Relaxed crystal structures

Ta3O6N (Cm), relaxed in r2SCAN+rVV10:
{"group": "Cm", "cell": {"a": 20.683, "b": 3.848, "c": 11.899, "beta": 119.99}, "sites": [["Ta", "2a", 0, 0, 0], ["Ta", "2a", 0.0238, 0, 0.7454], ["Ta", "2a", 0.1029, 0, 0.372], ["Ta", "2a", 0.21, 0, 0.7415], ["Ta", "2a", 0.6282, 0, 0.0032], ["Ta", "2a", 0.7352, 0, 0.37], ["Ta", "2a", 0.8115, 0, 0.0002], ["Ta", "2a", 0.8392, 0, 0.739], ["Ta", "2a", 0.9198, 0, 0.3728], ["O", "2a", 0.0189, 0, 0.3863], ["O", "2a", 0.0472, 0, 0.1845], ["O", "2a", 0.1268, 0, 0.7588], ["O", "2a", 0.1669, 0, 0.5632], ["O", "2a", 0.2103, 0, 0.3697], ["O", "2a", 0.2945, 0, 0.9594], ["O", "2a", 0.3217, 0, 0.7482], ["O", "2a", 0.4185, 0, 0.3717], ["O", "2a", 0.5173, 0, 0.0015], ["O", "2a", 0.5478, 0, 0.7914], ["O", "2a", 0.6288, 0, 0.3744], ["O", "2a", 0.6706, 0, 0.1812], ["O", "2a", 0.7156, 0, 0.9965], ["O", "2a", 0.7905, 0, 0.5586], ["O", "2a", 0.8194, 0, 0.3567], ["O", "2a", 0.8729, 0, 0.1776], ["O", "2a", 0.8956, 0, 0.9587], ["O", "2a", 0.9683, 0, 0.5667], ["N", "2a", 0.0923, 0, 0.9688], ["N", "2a", 0.7481, 0, 0.7833], ["N", "2a", 0.9439, 0, 0.7914]]}

InGeSe3 (R-3), relaxed in r2SCAN+rVV10:
{"group": "R-3", "cell": {"a": 6.6, "c": 20.291}, "sites": [["In", "6c", 0, 0, 0.3335], ["Ge", "6c", 0, 0, 0.0584], ["Se", "18f", 0.3469, 0.0009, 0.0876]]}

ScSI (Pmmn), relaxed in r2SCAN+rVV10:
{"group": "Pmmn", "origin": 2, "cell": {"a": 3.901, "b": 5.07, "c": 8.939}, "sites": [["Sc", "2a", 0.25, 0.25, 0.1122], ["S", "2b", 0.25, 0.75, 0.0767], ["I", "2b", 0.25, 0.75, 0.6512]]}

ZnPtO3 (R-3), relaxed in r2SCAN+rVV10:
{"group": "R-3", "cell": {"a": 5.219, "c": 13.645}, "sites": [["Zn", "6c", 0, 0, 0.1298], ["Pt", "6c", 0, 0, 0.3412], ["O", "18f", 0.0127, 0.3123, 0.252]]}

RbBiO2 (C2/c), relaxed in r2SCAN+rVV10:
{"group": "C2/c", "cell": {"a": 8.036, "b": 8.22, "c": 5.959, "beta": 123.62}, "sites": [["Rb", "4e", 0, 0.1313, 0.25], ["Bi", "4e", 0, 0.6019, 0.25], ["O", "8f", 0.1823, 0.4391, 0.2138]]}

CuZnGaSe3 (Cm), relaxed in r2SCAN+rVV10:
{"group": "Cm", "cell": {"a": 13.098, "b": 3.953, "c": 5.604, "beta": 115.35}, "sites": [["Cu", "2a", 0, 0, 0], ["Zn", "2a", 0.3357, 0, 0.3296], ["Ga", "2a", 0.6634, 0, 0.6433], ["Se", "2a", 0.1634, 0, 0.9066], ["Se", "2a", 0.4994, 0, 0.2357], ["Se", "2a", 0.8348, 0, 0.5841]]}

ZnPtO3 (R3c), relaxed in r2SCAN+rVV10:
{"group": "R3c", "cell": {"a": 5.206, "c": 13.393}, "sites": [["Zn", "6a", 0, 0, 0.286], ["Pt", "6a", 0, 0, 0.0028], ["O", "18b", 0.0388, 0.3614, 0.0731]]}
